Relaxed crystal structures

Li2SnSiS4 (I-42m), relaxed in r2SCANh:
{"group": "I-42m", "cell": {"a": 6.461, "c": 7.591}, "sites": [["Li", "4d", 0, 0.5, 0.25], ["Sn", "2a", 0, 0, 0], ["Si", "2b", 0, 0, 0.5], ["S", "8i", 0.1907, 0.1907, 0.3398]]}

Tl2HgSiSe4 (I-42m), relaxed in r2SCANh:
{"group": "I-42m", "cell": {"a": 8.073, "c": 6.78}, "sites": [["Tl", "4c", 0, 0.5, 0], ["Hg", "2a", 0, 0, 0], ["Si", "2b", 0, 0, 0.5], ["Se", "8i", 0.1598, 0.1598, 0.2946]]}

Ag2ZnSiSe4 (I-4), relaxed in r2SCANh:
{"group": "I-4", "cell": {"a": 5.979, "c": 10.782}, "sites": [["Ag", "2a", 0, 0, 0], ["Ag", "2c", 0, 0.5, 0.25], ["Zn", "2b", 0, 0, 0.5], ["Si", "2d", 0, 0.5, 0.75], ["Se", "8g", 0.2086, 0.265, 0.6297]]}

Cs2HgSiTe4 (I-42m), relaxed in r2SCANh:
{"group": "I-42m", "cell": {"a": 9.175, "c": 7.426}, "sites": [["Cs", "4c", 0, 0.5, 0], ["Hg", "2a", 0, 0, 0], ["Si", "2b", 0, 0, 0.5], ["Te", "8i", 0.152, 0.152, 0.2841]]}

Cu2ZnSiTe4 (I-42m), relaxed in r2SCANh:
{"group": "I-42m", "cell": {"a": 5.967, "c": 11.921}, "sites": [["Cu", "4d", 0, 0.5, 0.25], ["Zn", "2a", 0, 0, 0], ["Si", "2b", 0, 0, 0.5], ["Te", "8i", 0.2409, 0.2409, 0.3713]]}

Cu2CdSiTe4 (I-42m), relaxed in r2SCANh:
{"group": "I-42m", "cell": {"a": 6.14, "c": 11.856}, "sites": [["Cu", "4d", 0, 0.5, 0.25], ["Cd", "2a", 0, 0, 0], ["Si", "2b", 0, 0, 0.5], ["Te", "8i", 0.2289, 0.2289, 0.3665]]}

CaAg2SiSe4 (I222), relaxed in r2SCANh:
{"group": "I222", "cell": {"a": 7.076, "b": 7.356, "c": 7.528}, "sites": [["Ag", "4g", 0, 0.2959, 0], ["Ca", "2b", 0.5, 0, 0], ["Si", "2c", 0, 0, 0.5], ["Se", "8k", 0.1846, 0.1785, 0.3241]]}

Ag2CdSiSe4 (I-42m), relaxed in r2SCANh:
{"group": "I-42m", "cell": {"a": 5.82, "c": 12.115}, "sites": [["Ag", "4d", 0, 0.5, 0.25], ["Cd", "2a", 0, 0, 0], ["Si", "2b", 0, 0, 0.5], ["Se", "8i", 0.221, 0.221, 0.3857]]}

Ag2BeSiS4 (I-4), relaxed in r2SCANh:
{"group": "I-4", "cell": {"a": 5.63, "c": 9.64}, "sites": [["Ag", "2a", 0, 0, 0], ["Ag", "2c", 0, 0.5, 0.25], ["Be", "2b", 0, 0, 0.5], ["Si", "2d", 0, 0.5, 0.75], ["S", "8g", 0.1847, 0.2504, 0.6233]]}

Li2ZnSiSe4 (I-4), relaxed in r2SCANh:
{"group": "I-4", "cell": {"a": 5.85, "c": 10.584}, "sites": [["Li", "2a", 0, 0, 0], ["Li", "2c", 0, 0.5, 0.25], ["Zn", "2b", 0, 0, 0.5], ["Si", "2d", 0, 0.5, 0.75], ["Se", "8g", 0.2227, 0.2684, 0.6286]]}

Na2HgSiSe4 (I-4), relaxed in r2SCANh:
{"group": "I-4", "cell": {"a": 6.611, "c": 10.236}, "sites": [["Na", "2a", 0, 0, 0], ["Na", "2c", 0, 0.5, 0.25], ["Hg", "2b", 0, 0, 0.5], ["Si", "2d", 0, 0.5, 0.75], ["Se", "8g", 0.1974, 0.2838, 0.6338]]}

Li2CaSiO4 (I-42m), relaxed in r2SCANh:
{"group": "I-42m", "cell": {"a": 5.018, "c": 6.446}, "sites": [["Li", "4d", 0, 0.5, 0.25], ["Ca", "2a", 0, 0, 0], ["Si", "2b", 0, 0, 0.5], ["O", "8i", 0.1903, 0.1903, 0.3571]]}

Li2SnSiS4 (Cm), relaxed in r2SCANh:
{"group": "Cm", "cell": {"a": 8.978, "b": 9.078, "c": 5.886, "beta": 135.8}, "sites": [["Li", "4b", 0.5, 0.2531, 0.5], ["Sn", "2a", 0.0514, 0, 0.0702], ["Si", "2a", 0.4826, 0, -0.0092], ["S", "2a", 0.4678, 0, 0.6111], ["S", "2a", 0.1557, 0, 0.7434], ["S", "4b", 0.6444, 0.1913, 0.2779]]}
